Relaxed structures: AlTe

A uniaxial stress strained AlTe along [001]. Positive strain is tensile. The atoms and the rest of the lattice relaxed, so that the only stress is the imposed one.

AlTe (Fm-3m), relaxed in MS-PBEl (VASP):
{"group": "Fm-3m", "cell": {"a": 5.815}, "sites": [["Al", "4a", 0, 0, 0], ["Te", "4b", 0, 0, 0.5]]}

AlTe (Fm-3m), relaxed in SCAN (VASP):
{"group": "Fm-3m", "cell": {"a": 5.816}, "sites": [["Al", "4a", 0, 0, 0], ["Te", "4b", 0, 0, 0.5]]}

AlTe (Fm-3m), relaxed in vdW-DF-C09 (SIESTA):
{"group": "Fm-3m", "cell": {"a": 5.861}, "sites": [["Al", "4a", 0, 0, 0], ["Te", "4b", 0, 0, 0.5]]}

AlTe (Fm-3m), -1.5% uniaxial strain along [001], relaxed in r2SCAN (our DFT code):
{"group": "I4/mmm", "cell": {"a": 4.144, "c": 5.753}, "sites": [["Al", "2a", 0, 0, 0], ["Te", "2b", 0, 0, 0.5]]}

AlTe (Fm-3m), -1.5% uniaxial strain along [001], relaxed in PBEsol (VASP):
{"group": "I4/mmm", "cell": {"a": 4.108, "c": 5.705}, "sites": [["Al", "2a", 0, 0, 0], ["Te", "2b", 0, 0, 0.5]]}

AlTe (Fm-3m), -1.5% uniaxial strain along [001], relaxed in LDA (GPAW):
{"group": "I4/mmm", "cell": {"a": 4.075, "c": 5.659}, "sites": [["Al", "2a", 0, 0, 0], ["Te", "2b", 0, 0, 0.5]]}

AlTe (Fm-3m), -1.5% uniaxial strain along [001], relaxed in MS-PBEl (VASP):
{"group": "I4/mmm", "cell": {"a": 4.125, "c": 5.728}, "sites": [["Al", "2a", 0, 0, 0], ["Te", "2b", 0, 0, 0.5]]}

AlTe (Fm-3m), -1.5% uniaxial strain along [001], relaxed in SCAN (VASP):
{"group": "I4/mmm", "cell": {"a": 4.126, "c": 5.729}, "sites": [["Al", "2a", 0, 0, 0], ["Te", "2b", 0, 0, 0.5]]}

AlTe (Fm-3m), -1.5% uniaxial strain along [001], relaxed in HSE06 (our DFT code):
{"group": "I4/mmm", "cell": {"a": 4.123, "c": 5.723}, "sites": [["Al", "2a", 0, 0, 0], ["Te", "2b", 0, 0, 0.5]]}

AlTe (Fm-3m), -1.5% uniaxial strain along [001], relaxed in vdW-DF-C09 (SIESTA):
{"group": "I4/mmm", "cell": {"a": 4.158, "c": 5.772}, "sites": [["Al", "2a", 0, 0, 0], ["Te", "2b", 0, 0, 0.5]]}

AlTe (Fm-3m), -0.75% uniaxial strain along [001], relaxed in r2SCAN (our DFT code):
{"group": "I4/mmm", "cell": {"a": 4.137, "c": 5.797}, "sites": [["Al", "2a", 0, 0, 0], ["Te", "2b", 0, 0, 0.5]]}

AlTe (Fm-3m), -0.75% uniaxial strain along [001], relaxed in PBEsol (VASP):
{"group": "I4/mmm", "cell": {"a": 4.102, "c": 5.748}, "sites": [["Al", "2a", 0, 0, 0], ["Te", "2b", 0, 0, 0.5]]}

AlTe (Fm-3m), -0.75% uniaxial strain along [001], relaxed in LDA (GPAW):
{"group": "I4/mmm", "cell": {"a": 4.069, "c": 5.702}, "sites": [["Al", "2a", 0, 0, 0], ["Te", "2b", 0, 0, 0.5]]}

AlTe (Fm-3m), -0.75% uniaxial strain along [001], relaxed in MS-PBEl (VASP):
{"group": "I4/mmm", "cell": {"a": 4.118, "c": 5.771}, "sites": [["Al", "2a", 0, 0, 0], ["Te", "2b", 0, 0, 0.5]]}

AlTe (Fm-3m), -0.75% uniaxial strain along [001], relaxed in SCAN (VASP):
{"group": "I4/mmm", "cell": {"a": 4.12, "c": 5.772}, "sites": [["Al", "2a", 0, 0, 0], ["Te", "2b", 0, 0, 0.5]]}

AlTe (Fm-3m), -0.75% uniaxial strain along [001], relaxed in HSE06 (our DFT code):
{"group": "I4/mmm", "cell": {"a": 4.114, "c": 5.767}, "sites": [["Al", "2a", 0, 0, 0], ["Te", "2b", 0, 0, 0.5]]}

AlTe (Fm-3m), -0.75% uniaxial strain along [001], relaxed in vdW-DF-C09 (SIESTA):
{"group": "I4/mmm", "cell": {"a": 4.152, "c": 5.816}, "sites": [["Al", "2a", 0, 0, 0], ["Te", "2b", 0, 0, 0.5]]}

AlTe (Fm-3m), +0.75% uniaxial strain along [001], relaxed in r2SCAN (our DFT code):
{"group": "I4/mmm", "cell": {"a": 4.124, "c": 5.885}, "sites": [["Al", "2a", 0, 0, 0], ["Te", "2b", 0, 0, 0.5]]}

AlTe (Fm-3m), +0.75% uniaxial strain along [001], relaxed in PBEsol (VASP):
{"group": "I4/mmm", "cell": {"a": 4.089, "c": 5.835}, "sites": [["Al", "2a", 0, 0, 0], ["Te", "2b", 0, 0, 0.5]]}

AlTe (Fm-3m), +0.75% uniaxial strain along [001], relaxed in LDA (GPAW):
{"group": "I4/mmm", "cell": {"a": 4.057, "c": 5.789}, "sites": [["Al", "2a", 0, 0, 0], ["Te", "2b", 0, 0, 0.5]]}

AlTe (Fm-3m), +0.75% uniaxial strain along [001], relaxed in MS-PBEl (VASP):
{"group": "I4/mmm", "cell": {"a": 4.105, "c": 5.859}, "sites": [["Al", "2a", 0, 0, 0], ["Te", "2b", 0, 0, 0.5]]}

AlTe (Fm-3m), +0.75% uniaxial strain along [001], relaxed in SCAN (VASP):
{"group": "I4/mmm", "cell": {"a": 4.106, "c": 5.859}, "sites": [["Al", "2a", 0, 0, 0], ["Te", "2b", 0, 0, 0.5]]}

AlTe (Fm-3m), +0.75% uniaxial strain along [001], relaxed in HSE06 (our DFT code):
{"group": "I4/mmm", "cell": {"a": 4.102, "c": 5.854}, "sites": [["Al", "2a", 0, 0, 0], ["Te", "2b", 0, 0, 0.5]]}

AlTe (Fm-3m), +0.75% uniaxial strain along [001], relaxed in vdW-DF-C09 (SIESTA):
{"group": "I4/mmm", "cell": {"a": 4.138, "c": 5.903}, "sites": [["Al", "2a", 0, 0, 0], ["Te", "2b", 0, 0, 0.5]]}

AlTe (Fm-3m), +1.5% uniaxial strain along [001], relaxed in r2SCAN (our DFT code):
{"group": "I4/mmm", "cell": {"a": 4.119, "c": 5.928}, "sites": [["Al", "2a", 0, 0, 0], ["Te", "2b", 0, 0, 0.5]]}

AlTe (Fm-3m), +1.5% uniaxial strain along [001], relaxed in PBEsol (VASP):
{"group": "I4/mmm", "cell": {"a": 4.084, "c": 5.878}, "sites": [["Al", "2a", 0, 0, 0], ["Te", "2b", 0, 0, 0.5]]}

AlTe (Fm-3m), +1.5% uniaxial strain along [001], relaxed in LDA (GPAW):
{"group": "I4/mmm", "cell": {"a": 4.052, "c": 5.832}, "sites": [["Al", "2a", 0, 0, 0], ["Te", "2b", 0, 0, 0.5]]}

AlTe (Fm-3m), +1.5% uniaxial strain along [001], relaxed in MS-PBEl (VASP):
{"group": "I4/mmm", "cell": {"a": 4.1, "c": 5.902}, "sites": [["Al", "2a", 0, 0, 0], ["Te", "2b", 0, 0, 0.5]]}

AlTe (Fm-3m), +1.5% uniaxial strain along [001], relaxed in SCAN (VASP):
{"group": "I4/mmm", "cell": {"a": 4.101, "c": 5.903}, "sites": [["Al", "2a", 0, 0, 0], ["Te", "2b", 0, 0, 0.5]]}

AlTe (Fm-3m), +1.5% uniaxial strain along [001], relaxed in HSE06 (our DFT code):
{"group": "I4/mmm", "cell": {"a": 4.09, "c": 5.898}, "sites": [["Al", "2a", 0, 0, 0], ["Te", "2b", 0, 0, 0.5]]}

AlTe (Fm-3m), +1.5% uniaxial strain along [001], relaxed in vdW-DF-C09 (SIESTA):
{"group": "I4/mmm", "cell": {"a": 4.134, "c": 5.947}, "sites": [["Al", "2a", 0, 0, 0], ["Te", "2b", 0, 0, 0.5]]}

AlTe (Fm-3m), +1.5% uniaxial strain along [001], other dimensions held, relaxed in r2SCAN (our DFT code):
{"group": "I4/mmm", "cell": {"a": 4.13, "c": 5.928}, "sites": [["Al", "2a", 0, 0, 0], ["Te", "2b", 0, 0, 0.5]]}

AlTe (Fm-3m), +1.5% uniaxial strain along [001], other dimensions held, relaxed in PBEsol (VASP):
{"group": "I4/mmm", "cell": {"a": 4.095, "c": 5.878}, "sites": [["Al", "2a", 0, 0, 0], ["Te", "2b", 0, 0, 0.5]]}

AlTe (Fm-3m), +1.5% uniaxial strain along [001], other dimensions held, relaxed in LDA (GPAW):
{"group": "I4/mmm", "cell": {"a": 4.063, "c": 5.832}, "sites": [["Al", "2a", 0, 0, 0], ["Te", "2b", 0, 0, 0.5]]}

AlTe (Fm-3m), +1.5% uniaxial strain along [001], other dimensions held, relaxed in MS-PBEl (VASP):
{"group": "I4/mmm", "cell": {"a": 4.112, "c": 5.902}, "sites": [["Al", "2a", 0, 0, 0], ["Te", "2b", 0, 0, 0.5]]}

AlTe (Fm-3m), +1.5% uniaxial strain along [001], other dimensions held, relaxed in SCAN (VASP):
{"group": "I4/mmm", "cell": {"a": 4.112, "c": 5.903}, "sites": [["Al", "2a", 0, 0, 0], ["Te", "2b", 0, 0, 0.5]]}

AlTe (Fm-3m), +1.5% uniaxial strain along [001], other dimensions held, relaxed in HSE06 (our DFT code):
{"group": "I4/mmm", "cell": {"a": 4.109, "c": 5.898}, "sites": [["Al", "2a", 0, 0, 0], ["Te", "2b", 0, 0, 0.5]]}

AlTe (Fm-3m), +1.5% uniaxial strain along [001], other dimensions held, relaxed in vdW-DF-C09 (SIESTA):
{"group": "I4/mmm", "cell": {"a": 4.143, "c": 5.947}, "sites": [["Al", "2a", 0, 0, 0], ["Te", "2b", 0, 0, 0.5]]}
